Relaxed structures from a DFT study of Mo(NH2)(HF)F adsorbed on Mo/N-terminated β-Mo2N(001)

They can include metastable forms and reference structures, such as a clean host or a free molecule. Learned potentials proposed many of the starting structures, and made any amorphous part.

A slab (F2H3Mo73N37), relaxed in rev-vdW-DF2 with the first 72 atoms held:
115
Lattice="12.0037 0 0 -3.0009 9.0027 0 0 0 27.5" pbc="T T F"
Mo 1.511 1.5 6
Mo 7.512 1.5 6
Mo -1.49 4.501 6
Mo 4.511 4.501 6
Mo 1.51 7.502 6
Mo 7.512 7.502 6
N 0.01 0 6.094
N 6.012 0 6.094
N 3.011 3.001 6.094
N 9.013 3.001 6.094
N 0.01 6.002 6.094
N 6.012 6.002 6.094
Mo 4.511 1.5 6.189
Mo 10.513 1.5 6.189
Mo 1.511 4.501 6.189
Mo 7.512 4.501 6.189
Mo -1.49 7.502 6.189
Mo 4.511 7.502 6.189
Mo 3.011 0 7.997
Mo 9.013 0 7.997
Mo 0.01 3.001 7.997
Mo 6.012 3.001 7.997
Mo 3.011 6.002 7.997
Mo 9.013 6.002 7.997
N 1.511 1.5 8.091
N 7.512 1.5 8.091
N -1.49 4.501 8.091
N 4.511 4.501 8.091
N 1.51 7.502 8.091
N 7.512 7.502 8.091
Mo 0.01 0 8.185
Mo 6.012 0 8.185
Mo 3.011 3.001 8.185
Mo 9.013 3.001 8.185
Mo 0.01 6.002 8.185
Mo 6.012 6.002 8.185
Mo 4.511 1.5 9.993
Mo 10.513 1.5 9.993
Mo 1.511 4.501 9.993
Mo 7.512 4.501 9.993
Mo -1.49 7.502 9.993
Mo 4.511 7.502 9.993
N 3.011 0 10.088
N 9.013 0 10.088
N 0.01 3.001 10.088
N 6.012 3.001 10.088
N 3.011 6.002 10.088
N 9.013 6.002 10.088
Mo 1.511 1.5 10.182
Mo 7.512 1.5 10.182
Mo -1.49 4.501 10.182
Mo 4.511 4.501 10.182
Mo 1.51 7.502 10.182
Mo 7.512 7.502 10.182
Mo 0.01 0 11.99
Mo 6.012 0 11.99
Mo 3.011 3.001 11.99
Mo 9.013 3.001 11.99
Mo 0.01 6.002 11.99
Mo 6.012 6.002 11.99
N 4.511 1.5 12.084
N 10.513 1.5 12.084
N 1.511 4.501 12.084
N 7.512 4.501 12.084
N -1.49 7.502 12.084
N 4.511 7.502 12.084
Mo 3.011 0 12.178
Mo 9.013 0 12.178
Mo 0.01 3.001 12.178
Mo 6.012 3.001 12.178
Mo 3.011 6.002 12.178
Mo 9.013 6.002 12.178
N 5.997 0.018 14.046
N 3.009 3.002 14.047
N 0.009 5.998 14.048
N -2.978 8.982 14.044
Mo 1.522 1.491 14.146
Mo 7.53 1.504 14.149
N 9.024 2.993 14.069
Mo -1.483 4.476 14.145
Mo 4.51 4.522 14.143
N 6 6.011 14.069
Mo 1.499 7.512 14.148
Mo 7.494 7.5 14.148
Mo 10.511 1.487 14.248
Mo 7.499 4.493 14.239
Mo -1.434 7.549 14.246
Mo 4.513 7.516 14.25
Mo 4.464 1.463 14.251
Mo 1.509 4.499 14.253
Mo 9.01 0.009 15.982
Mo 0.005 0.055 16.034
Mo 0.012 3.002 15.986
Mo 2.965 3 16.041
Mo 5.978 2.977 15.993
Mo 0.064 6.012 16.043
Mo 3.013 5.996 15.98
Mo 9.035 6.008 16.01
Mo 0.008 8.998 15.98
Mo 3.024 8.958 16.035
Mo 8.908 3.1 16.131
Mo 6.136 5.907 16.154
N 1.52 1.492 16.336
N 7.505 1.458 16.284
N -1.418 4.492 16.271
N 4.453 4.512 16.269
N 1.515 7.516 16.337
N 7.514 7.574 16.278
Mo 7.483 4.522 17.785
F 6.055 3.074 18.175
N 8.938 5.926 18.157
H 9.816 5.609 18.586
H 8.658 6.817 18.584
H 6.395 3.557 19.817
F 7.024 4.211 20.123

A slab (F2H3Mo73N37), relaxed in rev-vdW-DF2 with the first 72 atoms held:
115
Lattice="12.0037 0 0 -3.0009 9.0027 0 0 0 27.5" pbc="T T F"
Mo 1.511 1.5 6
Mo 7.512 1.5 6
Mo -1.49 4.501 6
Mo 4.511 4.501 6
Mo 1.51 7.502 6
Mo 7.512 7.502 6
N 0.01 0 6.094
N 6.012 0 6.094
N 3.011 3.001 6.094
N 9.013 3.001 6.094
N 0.01 6.002 6.094
N 6.012 6.002 6.094
Mo 4.511 1.5 6.189
Mo 10.513 1.5 6.189
Mo 1.511 4.501 6.189
Mo 7.512 4.501 6.189
Mo -1.49 7.502 6.189
Mo 4.511 7.502 6.189
Mo 3.011 0 7.997
Mo 9.013 0 7.997
Mo 0.01 3.001 7.997
Mo 6.012 3.001 7.997
Mo 3.011 6.002 7.997
Mo 9.013 6.002 7.997
N 1.511 1.5 8.091
N 7.512 1.5 8.091
N -1.49 4.501 8.091
N 4.511 4.501 8.091
N 1.51 7.502 8.091
N 7.512 7.502 8.091
Mo 0.01 0 8.185
Mo 6.012 0 8.185
Mo 3.011 3.001 8.185
Mo 9.013 3.001 8.185
Mo 0.01 6.002 8.185
Mo 6.012 6.002 8.185
Mo 4.511 1.5 9.993
Mo 10.513 1.5 9.993
Mo 1.511 4.501 9.993
Mo 7.512 4.501 9.993
Mo -1.49 7.502 9.993
Mo 4.511 7.502 9.993
N 3.011 0 10.088
N 9.013 0 10.088
N 0.01 3.001 10.088
N 6.012 3.001 10.088
N 3.011 6.002 10.088
N 9.013 6.002 10.088
Mo 1.511 1.5 10.182
Mo 7.512 1.5 10.182
Mo -1.49 4.501 10.182
Mo 4.511 4.501 10.182
Mo 1.51 7.502 10.182
Mo 7.512 7.502 10.182
Mo 0.01 0 11.99
Mo 6.012 0 11.99
Mo 3.011 3.001 11.99
Mo 9.013 3.001 11.99
Mo 0.01 6.002 11.99
Mo 6.012 6.002 11.99
N 4.511 1.5 12.084
N 10.513 1.5 12.084
N 1.511 4.501 12.084
N 7.512 4.501 12.084
N -1.49 7.502 12.084
N 4.511 7.502 12.084
Mo 3.011 0 12.178
Mo 9.013 0 12.178
Mo 0.01 3.001 12.178
Mo 6.012 3.001 12.178
Mo 3.011 6.002 12.178
Mo 9.013 6.002 12.178
N 5.996 0.012 14.047
N 9.015 2.99 14.037
N 6.013 6.003 14.023
Mo 7.544 1.474 14.052
N 3.013 3.005 14.054
Mo 4.487 4.543 14.055
N 0.006 5.998 14.067
N -2.977 8.987 14.064
Mo 4.434 1.436 14.228
Mo 1.53 1.492 14.174
Mo 7.564 4.548 14.246
Mo 10.483 4.494 14.173
Mo 1.488 7.526 14.164
Mo 4.511 7.526 14.249
Mo 7.507 7.456 14.176
Mo 10.515 1.47 14.251
Mo 1.528 4.519 14.264
Mo -1.46 7.524 14.26
Mo 3.017 0.017 15.996
Mo 9.006 0.007 15.959
Mo 0.029 3.003 15.968
Mo 3 6.014 15.962
Mo 2.985 8.973 16.044
Mo 0.003 0.021 16.054
Mo 2.974 2.973 16.058
Mo 9.04 3.066 16.101
Mo 8.942 5.925 16.059
Mo 0.042 5.997 16.061
Mo 6.09 6.005 16.126
N 7.522 1.45 16.171
Mo 6.1 3.1 16.237
N 4.439 4.532 16.166
N -1.428 4.513 16.32
N 7.535 7.552 16.337
N 1.5 1.485 16.365
N 1.485 7.516 16.357
Mo 7.24 4.18 17.895
F 8.817 2.91 18.215
N 5.949 5.784 18.262
H 5.004 5.582 18.611
H 6.337 6.559 18.812
H 5.694 2.582 18.854
F 6.097 2.946 19.665

A slab (F2H3Mo73N37), relaxed in rev-vdW-DF2 with the first 72 atoms held:
115
Lattice="12.0037 0 0 -3.0009 9.0027 0 0 0 27.5" pbc="T T F"
Mo 1.511 1.5 6
Mo 7.512 1.5 6
Mo -1.49 4.501 6
Mo 4.511 4.501 6
Mo 1.51 7.502 6
Mo 7.512 7.502 6
N 0.01 0 6.094
N 6.012 0 6.094
N 3.011 3.001 6.094
N 9.013 3.001 6.094
N 0.01 6.002 6.094
N 6.012 6.002 6.094
Mo 4.511 1.5 6.189
Mo 10.513 1.5 6.189
Mo 1.511 4.501 6.189
Mo 7.512 4.501 6.189
Mo -1.49 7.502 6.189
Mo 4.511 7.502 6.189
Mo 3.011 0 7.997
Mo 9.013 0 7.997
Mo 0.01 3.001 7.997
Mo 6.012 3.001 7.997
Mo 3.011 6.002 7.997
Mo 9.013 6.002 7.997
N 1.511 1.5 8.091
N 7.512 1.5 8.091
N -1.49 4.501 8.091
N 4.511 4.501 8.091
N 1.51 7.502 8.091
N 7.512 7.502 8.091
Mo 0.01 0 8.185
Mo 6.012 0 8.185
Mo 3.011 3.001 8.185
Mo 9.013 3.001 8.185
Mo 0.01 6.002 8.185
Mo 6.012 6.002 8.185
Mo 4.511 1.5 9.993
Mo 10.513 1.5 9.993
Mo 1.511 4.501 9.993
Mo 7.512 4.501 9.993
Mo -1.49 7.502 9.993
Mo 4.511 7.502 9.993
N 3.011 0 10.088
N 9.013 0 10.088
N 0.01 3.001 10.088
N 6.012 3.001 10.088
N 3.011 6.002 10.088
N 9.013 6.002 10.088
Mo 1.511 1.5 10.182
Mo 7.512 1.5 10.182
Mo -1.49 4.501 10.182
Mo 4.511 4.501 10.182
Mo 1.51 7.502 10.182
Mo 7.512 7.502 10.182
Mo 0.01 0 11.99
Mo 6.012 0 11.99
Mo 3.011 3.001 11.99
Mo 9.013 3.001 11.99
Mo 0.01 6.002 11.99
Mo 6.012 6.002 11.99
N 4.511 1.5 12.084
N 10.513 1.5 12.084
N 1.511 4.501 12.084
N 7.512 4.501 12.084
N -1.49 7.502 12.084
N 4.511 7.502 12.084
Mo 3.011 0 12.178
Mo 9.013 0 12.178
Mo 0.01 3.001 12.178
Mo 6.012 3.001 12.178
Mo 3.011 6.002 12.178
Mo 9.013 6.002 12.178
N 0.01 0.001 14.02
N 8.997 3.014 14.046
N 0.011 5.992 14.039
N 3.026 2.986 14.063
Mo -1.462 4.481 14.072
N 6.016 6.005 14.053
Mo 7.492 7.541 14.065
N 3.007 8.998 14.066
Mo 1.507 1.454 14.169
Mo 7.489 1.523 14.163
Mo 10.513 1.524 14.249
Mo 7.44 4.441 14.232
Mo 1.512 4.469 14.248
Mo 4.533 4.489 14.171
Mo -1.452 7.54 14.248
Mo 1.482 7.498 14.167
Mo 4.542 1.522 14.259
Mo 4.528 7.519 14.263
Mo 9.002 0.01 15.964
Mo 0.007 3.014 15.962
Mo 6.019 3.017 15.995
Mo 8.999 2.965 16.042
Mo 3.031 6.002 15.965
Mo 0.082 0.008 16.119
Mo 3.005 3.022 16.054
Mo 5.968 5.981 16.055
Mo 0.037 6.056 16.088
Mo -0.067 8.919 16.066
Mo 3.042 8.998 16.06
N 10.518 4.451 16.207
N 7.442 7.526 16.184
N 1.528 1.552 16.327
Mo 9.121 6.122 16.27
N 1.572 7.507 16.31
N 7.49 1.513 16.356
N 4.504 4.485 16.365
Mo -1.72 7.241 17.894
F -0.135 5.913 18.271
N 8.964 8.812 18.262
H 8.022 8.598 18.609
H 0.339 0.598 18.8
H -0.932 5.843 19.763
F -1.69 6.325 20.11

A slab (F2H3Mo73N37), relaxed in rev-vdW-DF2 with the first 72 atoms held:
115
Lattice="12.0037 0 0 -3.0009 9.0027 0 0 0 27.5" pbc="T T F"
Mo 1.511 1.5 6
Mo 7.512 1.5 6
Mo -1.49 4.501 6
Mo 4.511 4.501 6
Mo 1.51 7.502 6
Mo 7.512 7.502 6
N 0.01 0 6.094
N 6.012 0 6.094
N 3.011 3.001 6.094
N 9.013 3.001 6.094
N 0.01 6.002 6.094
N 6.012 6.002 6.094
Mo 4.511 1.5 6.189
Mo 10.513 1.5 6.189
Mo 1.511 4.501 6.189
Mo 7.512 4.501 6.189
Mo -1.49 7.502 6.189
Mo 4.511 7.502 6.189
Mo 3.011 0 7.997
Mo 9.013 0 7.997
Mo 0.01 3.001 7.997
Mo 6.012 3.001 7.997
Mo 3.011 6.002 7.997
Mo 9.013 6.002 7.997
N 1.511 1.5 8.091
N 7.512 1.5 8.091
N -1.49 4.501 8.091
N 4.511 4.501 8.091
N 1.51 7.502 8.091
N 7.512 7.502 8.091
Mo 0.01 0 8.185
Mo 6.012 0 8.185
Mo 3.011 3.001 8.185
Mo 9.013 3.001 8.185
Mo 0.01 6.002 8.185
Mo 6.012 6.002 8.185
Mo 4.511 1.5 9.993
Mo 10.513 1.5 9.993
Mo 1.511 4.501 9.993
Mo 7.512 4.501 9.993
Mo -1.49 7.502 9.993
Mo 4.511 7.502 9.993
N 3.011 0 10.088
N 9.013 0 10.088
N 0.01 3.001 10.088
N 6.012 3.001 10.088
N 3.011 6.002 10.088
N 9.013 6.002 10.088
Mo 1.511 1.5 10.182
Mo 7.512 1.5 10.182
Mo -1.49 4.501 10.182
Mo 4.511 4.501 10.182
Mo 1.51 7.502 10.182
Mo 7.512 7.502 10.182
Mo 0.01 0 11.99
Mo 6.012 0 11.99
Mo 3.011 3.001 11.99
Mo 9.013 3.001 11.99
Mo 0.01 6.002 11.99
Mo 6.012 6.002 11.99
N 4.511 1.5 12.084
N 10.513 1.5 12.084
N 1.511 4.501 12.084
N 7.512 4.501 12.084
N -1.49 7.502 12.084
N 4.511 7.502 12.084
Mo 3.011 0 12.178
Mo 9.013 0 12.178
Mo 0.01 3.001 12.178
Mo 6.012 3.001 12.178
Mo 3.011 6.002 12.178
Mo 9.013 6.002 12.178
N 3.023 2.978 14.047
N 8.995 3.016 14.043
N 3.01 9 14.047
N 0 0.007 14.071
Mo -1.476 4.511 14.127
Mo 4.523 4.491 14.148
N 0.023 5.99 14.053
N 6.012 6.005 14.051
Mo 1.506 7.483 14.136
Mo 1.487 1.503 14.157
Mo 4.566 1.543 14.249
Mo 7.5 1.509 14.153
Mo 1.512 4.484 14.248
Mo -1.493 7.483 14.243
Mo 7.505 7.528 14.151
Mo 10.514 1.516 14.25
Mo 7.465 4.462 14.25
Mo 4.51 7.5 14.254
Mo 3.02 0.006 16.023
Mo 6.068 0.013 16.043
Mo 0.013 3.006 15.985
Mo 3.002 3.046 16.036
Mo 6.01 2.999 15.98
Mo 9.022 2.952 16.034
Mo 3.016 5.997 15.987
Mo 5.965 6.005 16.043
Mo 8.976 5.994 16.005
Mo 6.016 8.998 15.982
Mo -2.899 8.936 16.099
N 10.512 4.444 16.248
Mo -0.093 6.108 16.189
N 7.517 1.513 16.343
N 1.514 1.551 16.299
N 4.521 4.487 16.337
N 1.603 7.494 16.253
N 7.46 7.513 16.286
Mo -1.38 7.348 17.804
F 9.128 6.026 18.133
N -0.044 8.883 18.167
H 2.596 0.74 18.596
H 0.851 8.644 18.609
H 0.074 5.812 18.895
F -0.314 6.199 19.705
